Relaxed structures from a DFT study of these cases:
- W on Ga's site near the interface of amorphous Al2O3 on amorphous InGaZnO4
- W on Ga's site with added H near the interface of amorphous Al2O3 on amorphous InGaZnO4

They can include metastable forms and reference structures, such as a clean host or a free molecule. Learned potentials proposed many of the starting structures, and made any amorphous part.

A periodic cell (Al52Ga19HIn20O158WZn20, charge +3, net moment 1 μB), relaxed in HSE06:
271
Lattice="11 0 0 0 11 0 0 0 25.6374" pbc="T T T"
O 7.572 9.477 0.225
O 0.266 9.923 0.236
Ga 8.323 3.756 0.29
In 2.597 3.949 0.507
O 5.68 7.197 0.629
Zn 6.967 0.249 0.718
Zn 3.565 0.558 0.697
Ga 5.696 5.314 1.047
In 9.404 9.098 1.02
O 8.996 5.333 1.051
In 10.96 6.148 1.131
In 3.577 7.508 1.087
O 1.404 7.731 1.147
O 5.851 3.252 1.166
O 3.847 5.385 1.342
O 9.101 2.689 1.608
Zn 0.005 2.913 1.621
O 0.403 0.979 1.734
O 3.082 2.202 1.693
O 3.292 9.915 1.726
Zn 1.426 9.663 1.833
O 0.922 4.507 2.178
O 5.808 0.323 2.384
O 8.733 10.635 2.42
O 9.607 7.566 2.495
Ga 5.745 2.15 2.554
O 6.37 5.612 2.841
Zn 8.419 5.837 2.867
Ga 10.299 0.347 3.032
O 4.252 7.739 3.088
Ga 2.821 2.042 3.481
Zn 8.817 2.92 3.485
O 0.323 9.763 3.47
In 4.176 9.923 3.592
O 0.986 6.735 3.738
O 7.105 2.167 3.818
O 4.568 2.734 3.885
Zn 4.921 4.746 3.892
Ga 10.67 8.007 3.929
Ga 1.295 4.9 3.966
In 7.298 10.956 4.074
O 9.308 4.606 4.223
Zn 2.811 7.143 4.218
In 5.983 7.377 4.25
O 1.591 3.047 4.338
O 2.879 0.474 4.465
O 10.058 1.494 4.454
O 5.947 9.439 4.491
O 3.163 5.223 4.583
O 7.861 6.974 4.965
Zn 1.442 10.148 5.04
O 2.858 8.852 5.113
Ga 5.776 2.518 5.424
O 8.662 10.093 5.425
O 6.138 4.343 5.492
Zn 0.12 2.952 5.628
O 10.591 8.191 5.732
O 6.617 0.987 5.927
O 0.825 4.93 5.919
In 8.224 5.081 5.879
O 5.02 6.879 6.098
In 9.685 0.557 6.395
In 2.768 4.114 6.381
In 8.59 8.281 6.494
O 4.207 2.467 6.554
Zn 2.868 0.975 6.667
Zn 0.233 6.587 6.66
O 0.67 10.75 6.719
In 3.788 8.284 6.887
O 9.777 2.593 7.041
O 1.552 2.522 7.104
O 4.178 10.406 7.161
Zn 5.629 5.38 7.259
O 9.34 6.384 7.299
O 1.658 7.733 7.601
In 6.338 10.89 7.604
O 7.46 4.433 7.72
O 7.048 8.921 7.788
Ga 0.712 9.334 7.893
O 8.414 0.453 8.112
O 3.96 4.538 8.11
In 8.092 2.579 8.433
Ga 4.363 2.659 8.498
O 6.075 1.911 8.624
In 0.258 2.983 8.689
O 10.079 9.082 8.75
Zn 8.601 5.545 8.905
O 3.256 1.171 8.967
O 4.141 8.369 8.99
Ga 3.781 10.286 8.995
O 5.868 6.108 9.149
O 1.91 9.806 9.307
In 6.257 8.11 9.485
O 9.476 3.849 9.578
Zn 2.093 7.663 9.563
O 10.89 1.208 9.718
O 5.505 10.49 9.813
In 9.342 10.896 9.91
Zn 1.643 0.606 10.028
O 1.623 3.84 10.015
Ga 4.495 5.225 10.004
O 8.248 7.026 10.189
O 4.491 3.352 10.346
Ga 9.892 7.912 10.257
O 0.38 6.897 10.407
Zn 6.127 1.418 10.535
O 8.093 1.527 10.565
O 3.065 6.378 10.647
Ga 2.866 3.024 11.197
O 9.63 9.395 11.377
In 9.225 2.918 11.544
In 1.072 5.23 11.517
Zn 7.278 5.987 11.63
O 2.296 1.355 11.69
Ga 4.177 7.415 11.718
O 5.846 8.51 11.705
Zn 4.814 10.352 11.713
O 5.301 5.816 11.756
O 3.261 9.158 11.811
O 5.353 1.08 12.264
O 0.002 3.377 12.335
O 8.164 4.487 12.398
O 2.793 4.282 12.528
O 10.326 0.674 12.851
Ga 1.046 1.376 13.026
Ga 10.368 9.794 13.033
O 7.579 7.312 13.247
Zn 4.447 4.775 13.341
O 0.683 8.402 13.346
Ga 2.344 9.297 13.365
O 0.331 5.607 13.45
O 4.357 7.565 13.597
Ga 6.017 1.911 13.723
W 6.081 8.4 13.704
O 7.873 2.073 13.795
O 5.952 3.742 13.952
H 7.695 6.624 13.969
O 1.597 10.829 14
Al 0.078 3.968 14.117
Al 7.814 3.968 14.058
O 6.314 10.058 14.287
O 1.054 2.51 14.385
Al 0.583 6.978 14.449
O 9.466 9.894 14.606
In 9.354 1.047 14.908
O 9.453 3.737 14.88
O 7.535 5.56 15.067
O 3.115 9.138 15.069
O 2.059 6.67 15.32
O 5.385 1.408 15.428
O 4.232 5.661 15.351
Al 3.711 7.445 15.43
O 10.223 7.184 15.516
O 5.848 7.576 15.468
O 3.139 3.386 15.841
Al 2.022 10.398 15.78
Al 6.234 10.949 15.917
O 0.711 4.282 15.991
Al 2.485 5.024 16.02
Al 5.893 5.653 15.951
Al 9.888 8.912 16.002
Al 1.471 2.511 16.12
Al 8.716 6.447 16.176
O 7.896 0.273 16.325
O 2.314 0.991 16.353
O 0.491 9.617 16.396
O 10.589 1.857 16.486
Al 4.639 2.736 16.459
O 8.317 8.195 16.491
Al 9.851 3.529 16.713
O 5.831 4.053 16.807
O 5.564 9.674 16.89
Al 6.66 8.203 17.073
O 8.986 5.085 17.245
O 8.136 2.763 17.297
O 3.89 7.615 17.302
O 6.749 6.339 17.447
O 2.749 10.097 17.637
Al 7.344 4.265 17.714
O 2.49 5.243 17.783
Al 7.967 1.128 17.882
Al 4.196 9.239 17.918
O 4.339 1.912 17.964
O 1.591 2.593 18.065
Al 0.982 9.558 18.139
Al 2.671 1.04 18.188
Al 2.738 6.834 18.428
O 10.386 3.497 18.521
O 1.4 7.922 18.589
O 6.512 0.496 18.654
Al 10.955 1.78 18.706
Al 1.207 4.3 18.683
O 10.249 9.086 18.672
O 0.952 0.208 18.839
O 9.399 0.802 18.823
O 6.807 8.448 18.816
O 0.172 5.731 18.948
Al 9.525 5.016 19.283
Al 7.266 6.726 19.251
Al 10.732 7.422 19.348
O 7.527 4.703 19.404
O 8.999 6.792 19.369
Al 5.146 1.469 19.515
O 4.579 9.291 19.665
Al 9.512 10.289 19.731
O 3.389 0.822 19.894
Al 6.408 9.927 19.871
O 3.515 6.696 19.989
O 1.955 4.231 20.358
O 5.986 6.345 20.406
O 0.525 1.912 20.469
O 6.016 2.766 20.478
O 8.019 10.185 20.561
Al 1.016 0.191 20.763
Al 6.175 4.579 20.85
Al 4.896 7.726 20.81
O 5.602 0.315 20.906
O 2.078 9.735 20.858
O 9.828 4.672 20.996
Al 3.778 10.411 21
Al 2.999 5.456 21.125
O 0.137 7.456 21.063
O 10.48 10.389 21.137
Al 1.359 2.999 21.506
O 6.248 8.763 21.486
O 4.419 4.542 21.681
Al 6.632 1.634 21.85
Al 1.683 8.17 21.814
Al 0.105 5.765 21.874
O 3.646 8.284 22.021
O 1.879 6.29 22.191
Al 7.624 9.614 22.19
O 8.284 2.334 22.266
O 7.216 4.84 22.335
Al 8.891 4.182 22.424
O 2.735 2.434 22.517
O 1.039 0.467 22.564
O 0.53 4 22.66
O 3.896 10.929 22.786
Al 10.641 10.247 22.916
O 7.021 0.104 23.04
Al 4.174 3.339 22.951
O 9.097 9.075 23.022
O 9.816 5.923 23.125
O 5.63 2.36 23.154
Al 2.503 0.846 23.34
O 0.802 8.865 23.301
O 5.058 6.48 23.562
Al 6.597 5.775 23.715
Al 4.169 7.942 23.656
Al 9.306 7.453 23.778
Al 5.379 10.857 23.77
Al 8.724 1.719 23.883
O 10.024 0.542 24.201
O 9.357 3.531 24.202
O 7.602 7.174 24.2
Al 0.14 3.942 24.339
O 5.384 9.147 24.256
O 4.083 3.47 24.708
O 2.861 8.079 24.801
O 2.167 0.526 24.994
Al 5.74 2.642 25.038
Al 1.066 8.409 25.031
O 6.708 4.627 25.101
O 7.528 1.974 25.192
O 1.036 5.148 25.227
O 10.297 7.667 25.236
Al 6.566 8.226 25.195
O 5.225 0.816 25.27
O 0.628 2.586 25.349
Al 0.459 0.759 25.505

A periodic cell (Al52Ga19HIn20O158WZn20, charge +2), relaxed in HSE06:
271
Lattice="11 0 0 0 11 0 0 0 25.6374" pbc="T T T"
O 7.569 9.462 0.235
O 0.247 9.908 0.241
Ga 8.302 3.72 0.295
In 2.587 3.935 0.516
O 5.695 7.194 0.642
Zn 6.908 0.22 0.673
Zn 3.545 0.537 0.671
In 9.399 9.068 1.04
Ga 5.696 5.308 1.053
O 9.012 5.283 1.054
In 10.967 6.119 1.123
In 3.586 7.503 1.064
O 1.401 7.706 1.126
O 5.853 3.216 1.18
O 3.846 5.381 1.324
O 9.064 2.641 1.618
Zn 10.968 2.88 1.613
O 0.393 0.953 1.746
O 3.086 2.177 1.68
O 3.312 9.874 1.688
Zn 1.443 9.638 1.806
O 0.933 4.443 2.175
O 5.824 0.274 2.373
O 9.649 7.509 2.489
O 8.786 10.551 2.506
Ga 5.798 2.097 2.562
O 6.404 5.571 2.839
Zn 8.458 5.769 2.882
Ga 10.349 0.295 3.085
O 4.334 7.708 3.059
Ga 2.874 1.996 3.465
Zn 8.857 2.832 3.515
O 0.372 9.702 3.454
In 4.253 9.881 3.533
O 1.056 6.668 3.7
O 7.144 2.072 3.843
O 4.62 2.669 3.903
Zn 4.992 4.692 3.928
Ga 10.737 7.934 3.909
Ga 1.324 4.832 3.961
In 7.392 10.895 4.148
O 9.363 4.529 4.208
Zn 2.892 7.073 4.17
In 6.085 7.348 4.238
O 2.938 0.419 4.429
O 1.659 2.979 4.371
O 10.095 1.426 4.519
O 6.007 9.406 4.486
O 3.208 5.154 4.561
O 7.957 6.918 4.975
O 2.926 8.8 5.042
Zn 1.501 10.079 4.999
Ga 5.841 2.434 5.449
O 6.22 4.254 5.48
O 8.735 10.055 5.553
Zn 0.161 2.843 5.655
O 10.706 8.116 5.705
O 0.852 4.838 5.897
In 8.332 5.018 5.892
O 6.717 0.935 5.999
O 5.091 6.815 6.045
In 2.798 4.009 6.333
In 9.76 0.476 6.576
Zn 2.91 0.878 6.587
O 4.258 2.38 6.585
In 8.751 8.207 6.582
Zn 0.334 6.513 6.663
O 0.792 10.706 6.69
In 3.874 8.261 6.806
O 9.808 2.538 7.103
O 4.177 10.383 7.149
O 1.607 2.45 7.167
Zn 5.748 5.346 7.197
O 9.447 6.262 7.292
O 1.798 7.624 7.537
O 7.514 4.389 7.72
O 7.076 8.765 7.708
In 6.48 10.785 7.654
Ga 0.836 9.224 7.801
O 4.025 4.534 7.984
O 8.514 0.371 8.332
In 8.101 2.543 8.518
Ga 4.463 2.558 8.51
O 10.19 8.871 8.511
O 6.128 1.796 8.683
In 0.263 3.015 8.724
Zn 8.607 5.56 8.938
O 4.167 8.259 8.899
Ga 3.873 10.203 8.998
O 3.403 1.11 9.181
O 6.008 6.025 9.198
O 1.989 9.754 9.227
Zn 2.296 7.593 9.523
In 6.274 8.073 9.455
O 9.503 3.892 9.618
O 10.921 1.235 9.741
Ga 4.452 5.238 9.704
O 5.647 10.283 9.656
Zn 1.631 0.541 9.871
O 1.659 3.907 10.003
O 8.539 7.082 10.212
Ga 10.18 7.972 10.151
In 9.316 0.059 10.331
O 4.518 3.452 10.261
O 0.642 6.891 10.395
Zn 6.199 0.981 10.59
O 8.033 1.722 10.614
O 3.406 6.367 10.725
Ga 2.93 3.038 11.083
O 10.205 9.45 11.287
In 9.102 3.127 11.607
In 1.161 5.26 11.596
O 6.021 7.796 11.589
O 7.486 10.176 11.633
O 2.267 1.38 11.659
O 3.224 9.308 11.751
Zn 7.881 6.48 11.938
Ga 4.195 7.631 11.86
Zn 3.708 0.094 12.151
O 5.207 1.185 12.262
O 10.971 3.381 12.33
O 2.771 4.174 12.501
O 8.109 4.709 12.46
O 10.174 0.755 12.669
Ga 0.832 1.543 12.84
W 6.846 9.207 12.938
H 5.143 9.26 13.093
Ga 10.665 9.896 13.084
O 7.947 7.876 13.32
O 0.633 8.27 13.421
Ga 2.361 8.922 13.391
O 0.375 5.572 13.511
O 3.45 7.306 13.463
Ga 5.976 1.989 13.697
O 7.817 2.22 13.72
O 1.428 10.7 13.742
O 5.821 3.816 13.861
Zn 3.998 4.448 13.868
Al 7.694 4.111 14.086
Al 0.021 3.97 14.164
O 6.673 10.342 14.311
O 0.935 2.45 14.368
O 9.536 10.03 14.539
Al 0.536 6.931 14.574
In 9.254 1.125 14.879
O 9.382 3.787 14.873
O 7.404 5.564 15.1
O 3.087 9.228 15.086
O 5.354 1.493 15.409
O 4.07 5.648 15.416
Al 3.71 7.493 15.375
O 10.108 7.209 15.517
O 5.591 7.566 15.49
O 1.937 6.745 15.574
Al 1.894 10.408 15.648
O 3.077 3.412 15.753
Al 6.228 0.032 15.91
Al 5.781 5.79 15.908
Al 9.781 8.953 15.917
O 0.666 4.282 15.98
Al 1.365 2.506 16.107
Al 2.39 5.079 16.115
Al 8.558 6.52 16.116
O 2.212 0.984 16.265
O 7.883 0.392 16.356
O 8.185 8.293 16.404
O 0.412 9.634 16.353
O 10.5 1.913 16.485
Al 4.589 2.791 16.462
Al 9.754 3.59 16.724
O 5.721 4.135 16.792
O 5.467 9.792 16.844
Al 6.488 8.255 16.92
O 8.961 5.176 17.227
O 8.053 2.876 17.293
O 3.815 7.662 17.343
O 6.749 6.36 17.428
Al 7.262 4.415 17.651
O 2.669 10.157 17.663
Al 7.911 1.244 17.899
O 4.249 1.934 17.933
O 2.435 5.228 17.863
Al 4.123 9.293 17.879
O 1.532 2.6 18.031
Al 2.596 1.028 18.146
Al 0.912 9.585 18.092
Al 2.658 6.875 18.417
O 10.337 3.541 18.518
O 6.454 0.577 18.642
O 1.318 7.96 18.595
Al 10.893 1.817 18.696
Al 1.129 4.312 18.725
O 6.686 8.505 18.713
O 10.183 9.131 18.659
O 0.86 0.23 18.826
O 9.327 0.886 18.851
O 0.113 5.764 18.991
Al 7.199 6.825 19.193
Al 9.44 5.072 19.267
Al 10.665 7.47 19.348
O 7.477 4.742 19.379
O 8.929 6.856 19.388
Al 5.075 1.52 19.492
O 4.51 9.347 19.649
Al 9.463 10.342 19.704
Al 6.344 9.968 19.807
O 3.315 0.874 19.882
O 3.438 6.728 19.986
O 1.909 4.233 20.377
O 5.932 6.392 20.364
O 0.483 1.938 20.456
O 5.955 2.809 20.467
O 7.959 10.191 20.509
Al 0.965 0.212 20.742
Al 6.151 4.63 20.81
Al 4.826 7.766 20.757
O 5.545 0.357 20.881
O 2.038 9.765 20.869
O 9.767 4.697 20.979
Al 3.73 10.466 20.965
Al 2.951 5.476 21.118
O 0.083 7.493 21.069
O 10.418 10.427 21.127
Al 1.321 2.998 21.516
O 6.188 8.789 21.45
O 4.38 4.581 21.685
Al 6.584 1.664 21.82
Al 0.05 5.78 21.843
Al 1.646 8.182 21.802
O 3.6 8.261 22.019
Al 7.581 9.62 22.139
O 1.815 6.292 22.185
O 8.244 2.346 22.251
O 7.177 4.857 22.322
Al 8.856 4.194 22.414
O 2.704 2.451 22.532
O 0.993 0.497 22.552
O 0.46 3.987 22.653
O 3.858 10.934 22.769
Al 4.149 3.364 22.945
Al 10.598 10.256 22.897
O 6.988 0.111 23.005
O 9.048 9.076 22.994
O 5.6 2.375 23.146
O 9.78 5.923 23.119
Al 2.465 0.85 23.328
O 0.767 8.884 23.296
O 5.031 6.474 23.622
Al 4.148 7.94 23.642
Al 6.573 5.768 23.721
Al 5.35 10.852 23.732
Al 9.28 7.46 23.76
Al 8.685 1.709 23.86
O 9.983 0.528 24.196
O 9.317 3.52 24.201
O 7.584 7.165 24.197
O 5.371 9.147 24.244
Al 0.102 3.921 24.335
O 4.065 3.467 24.712
O 2.842 8.088 24.788
O 2.134 0.515 24.983
Al 5.716 2.636 25.033
Al 1.042 8.402 25.015
O 6.69 4.613 25.109
O 5.197 0.803 25.242
O 7.498 1.952 25.18
O 1.022 5.114 25.222
O 10.277 7.658 25.224
Al 6.554 8.221 25.184
O 0.578 2.561 25.346
Al 0.425 0.738 25.503

A periodic cell (Al52Ga19HIn20O158WZn20, charge +2), relaxed in HSE06:
271
Lattice="11 0 0 0 11 0 0 0 25.6374" pbc="T T T"
O 7.583 9.47 0.245
Ga 8.305 3.737 0.288
O 0.254 9.918 0.263
In 2.606 3.961 0.491
Zn 6.901 0.227 0.643
O 5.708 7.205 0.641
Zn 3.546 0.533 0.66
O 9.023 5.303 1.046
Ga 5.709 5.324 1.052
In 10.975 6.138 1.116
In 3.6 7.527 1.061
O 1.407 7.713 1.125
In 9.408 9.073 1.065
O 5.866 3.233 1.167
O 3.859 5.399 1.325
O 3.095 2.204 1.628
O 9.073 2.662 1.608
Zn 10.978 2.901 1.605
O 3.342 9.822 1.617
O 0.409 0.977 1.754
Zn 1.467 9.638 1.821
O 0.93 4.472 2.171
O 5.819 0.278 2.335
Ga 5.795 2.099 2.537
O 9.655 7.523 2.532
O 8.818 10.549 2.545
O 6.425 5.59 2.848
Zn 8.476 5.774 2.872
Ga 10.382 0.31 3.098
O 4.354 7.718 3.072
Ga 2.868 2.011 3.414
Zn 8.837 2.838 3.501
O 0.404 9.72 3.479
In 4.312 9.895 3.468
O 1.073 6.714 3.714
O 7.135 2.064 3.816
O 4.613 2.694 3.863
Zn 4.998 4.707 3.914
Ga 1.345 4.868 3.937
Ga 10.754 7.97 3.95
O 2.966 0.38 4.214
O 9.326 4.531 4.22
Zn 2.901 7.121 4.194
In 7.429 10.913 4.165
In 6.099 7.359 4.26
O 1.676 2.996 4.356
O 10.087 1.433 4.531
O 6.047 9.419 4.469
O 3.219 5.189 4.553
Zn 1.613 10.169 4.962
O 7.951 6.949 5.059
O 2.976 8.826 5.091
Ga 5.778 2.418 5.426
O 6.186 4.234 5.495
Zn 0.096 2.905 5.614
O 8.713 10.068 5.649
O 0.827 4.856 5.835
O 10.718 8.149 5.76
In 8.298 5.024 5.904
O 6.715 0.964 5.979
O 5.136 6.818 6.089
In 2.772 3.982 6.267
O 4.173 2.324 6.531
In 9.778 0.494 6.622
Zn 0.324 6.495 6.658
In 8.746 8.222 6.667
O 0.867 10.73 6.686
In 3.909 8.251 6.841
Zn 2.703 0.907 6.928
O 1.491 2.533 7.132
O 9.757 2.545 7.098
Zn 5.718 5.305 7.217
O 4.295 10.351 7.221
O 9.446 6.252 7.312
O 1.819 7.579 7.535
In 6.444 10.809 7.618
O 7.497 4.392 7.739
Ga 0.82 9.165 7.709
O 7.059 8.826 7.871
O 3.982 4.476 7.967
O 8.459 0.37 8.354
Ga 4.396 2.539 8.451
In 8.079 2.535 8.505
O 10.178 8.843 8.466
O 6.07 1.76 8.637
In 0.252 3.003 8.754
O 3.192 1.131 8.935
O 4.191 8.248 8.947
Zn 8.637 5.526 8.951
Ga 3.813 10.182 9.026
O 5.934 5.927 9.239
O 1.95 9.706 9.183
Zn 2.254 7.586 9.534
In 6.254 7.941 9.506
O 10.878 1.163 9.634
O 9.505 3.875 9.626
Ga 4.365 5.144 9.712
Zn 1.561 0.442 9.959
O 1.682 3.85 10.021
Ga 10.152 7.956 10.122
O 5.252 10.467 10.124
O 4.486 3.347 10.242
O 8.49 7.069 10.203
In 9.271 0.076 10.369
O 0.591 6.846 10.369
Zn 6.114 1.232 10.604
O 7.994 1.766 10.612
O 3.334 6.301 10.715
Ga 2.916 2.938 11.132
O 10.174 9.423 11.26
O 2.307 1.251 11.629
In 9.12 3.117 11.626
In 1.163 5.218 11.586
O 5.958 7.779 11.621
O 7.502 10.173 11.646
O 3.107 9.195 11.711
Ga 4.119 7.565 11.85
Zn 4.106 10.819 11.857
Zn 7.895 6.463 11.963
O 5.15 1.317 12.299
O 10.979 3.404 12.316
O 2.79 4.127 12.505
O 8.102 4.694 12.465
O 10.222 0.732 12.598
Ga 0.943 1.382 12.905
W 6.811 9.215 12.92
H 5.086 9.401 12.987
Ga 10.628 9.858 13.066
O 7.915 7.882 13.298
O 0.619 8.259 13.419
Ga 2.347 8.937 13.399
O 0.415 5.561 13.517
O 3.443 7.295 13.486
Ga 5.967 2.005 13.742
O 7.82 2.206 13.73
O 1.374 10.668 13.797
O 5.836 3.833 13.914
Zn 3.993 4.416 13.888
Al 0.034 3.947 14.13
Al 7.705 4.108 14.099
O 6.647 10.324 14.312
O 0.942 2.424 14.351
O 9.515 10.036 14.524
Al 0.54 6.922 14.575
In 9.253 1.128 14.893
O 9.396 3.779 14.862
O 7.417 5.565 15.105
O 3.077 9.217 15.094
O 5.367 1.494 15.448
O 4.065 5.638 15.427
Al 3.703 7.481 15.378
O 10.1 7.209 15.503
O 5.588 7.557 15.484
O 1.929 6.74 15.595
Al 1.891 10.389 15.683
O 3.08 3.401 15.757
Al 6.227 0.022 15.923
Al 5.783 5.779 15.9
Al 9.771 8.953 15.901
O 0.668 4.261 15.971
Al 1.369 2.495 16.1
Al 2.386 5.07 16.119
Al 8.559 6.522 16.126
O 2.212 0.975 16.272
O 7.886 0.374 16.359
O 8.182 8.297 16.402
O 0.39 9.629 16.368
O 10.505 1.907 16.482
Al 4.591 2.792 16.483
Al 9.774 3.595 16.713
O 5.722 4.137 16.809
O 5.46 9.78 16.846
Al 6.484 8.245 16.918
O 8.972 5.174 17.226
O 8.062 2.871 17.276
O 3.816 7.652 17.346
O 6.76 6.36 17.423
Al 7.272 4.41 17.648
O 2.656 10.143 17.66
Al 7.91 1.242 17.895
O 4.238 1.936 17.949
O 2.432 5.218 17.866
Al 4.115 9.284 17.879
O 1.529 2.594 18.032
Al 0.897 9.576 18.105
Al 2.589 1.025 18.152
Al 2.655 6.867 18.415
O 10.339 3.538 18.516
O 6.45 0.577 18.635
O 1.314 7.951 18.599
Al 10.891 1.815 18.696
Al 1.131 4.304 18.732
O 6.688 8.503 18.712
O 10.182 9.127 18.684
O 0.857 0.227 18.829
O 9.324 0.887 18.85
O 0.118 5.758 19.008
Al 7.203 6.824 19.189
Al 9.443 5.066 19.27
O 7.484 4.733 19.376
O 8.931 6.849 19.387
Al 10.664 7.465 19.359
Al 5.071 1.514 19.498
O 4.508 9.341 19.646
Al 9.46 10.347 19.71
Al 6.342 9.964 19.804
O 3.308 0.86 19.888
O 3.44 6.725 19.984
O 1.917 4.225 20.379
O 5.936 6.387 20.357
O 0.483 1.941 20.454
O 5.959 2.804 20.465
O 7.954 10.195 20.509
Al 0.964 0.214 20.742
Al 6.156 4.626 20.803
Al 4.83 7.76 20.752
O 5.545 0.352 20.88
O 2.026 9.759 20.868
O 9.767 4.697 20.985
Al 3.723 10.448 20.968
Al 2.954 5.474 21.114
O 0.076 7.493 21.081
O 10.412 10.44 21.133
O 6.19 8.783 21.447
Al 1.325 2.994 21.518
O 4.387 4.582 21.674
Al 6.591 1.659 21.815
Al 0.052 5.779 21.847
Al 1.642 8.181 21.806
O 3.605 8.273 22.012
Al 7.582 9.617 22.137
O 8.25 2.344 22.25
O 1.82 6.294 22.181
O 7.179 4.859 22.318
Al 8.854 4.191 22.413
O 0.995 0.505 22.549
O 2.711 2.453 22.532
O 0.467 3.99 22.651
O 3.855 10.931 22.767
Al 4.159 3.365 22.932
Al 10.598 10.264 22.899
O 6.99 0.11 23.001
O 9.051 9.082 22.993
O 5.607 2.374 23.137
O 9.79 5.927 23.13
Al 2.466 0.853 23.326
O 0.765 8.892 23.302
O 5.037 6.483 23.61
Al 4.153 7.948 23.636
Al 6.579 5.779 23.713
Al 5.35 10.857 23.722
Al 9.289 7.469 23.763
Al 8.693 1.714 23.86
O 9.987 0.53 24.2
O 9.318 3.525 24.197
O 7.59 7.177 24.191
O 5.377 9.154 24.245
Al 0.104 3.929 24.332
O 4.084 3.492 24.695
O 2.842 8.083 24.776
O 2.131 0.517 24.978
Al 5.722 2.646 25.022
Al 1.05 8.417 25.021
O 6.706 4.63 25.104
O 5.195 0.815 25.226
O 7.501 1.957 25.174
O 1.029 5.121 25.217
O 10.277 7.673 25.234
Al 6.566 8.233 25.183
O 0.572 2.567 25.341
Al 0.428 0.746 25.509
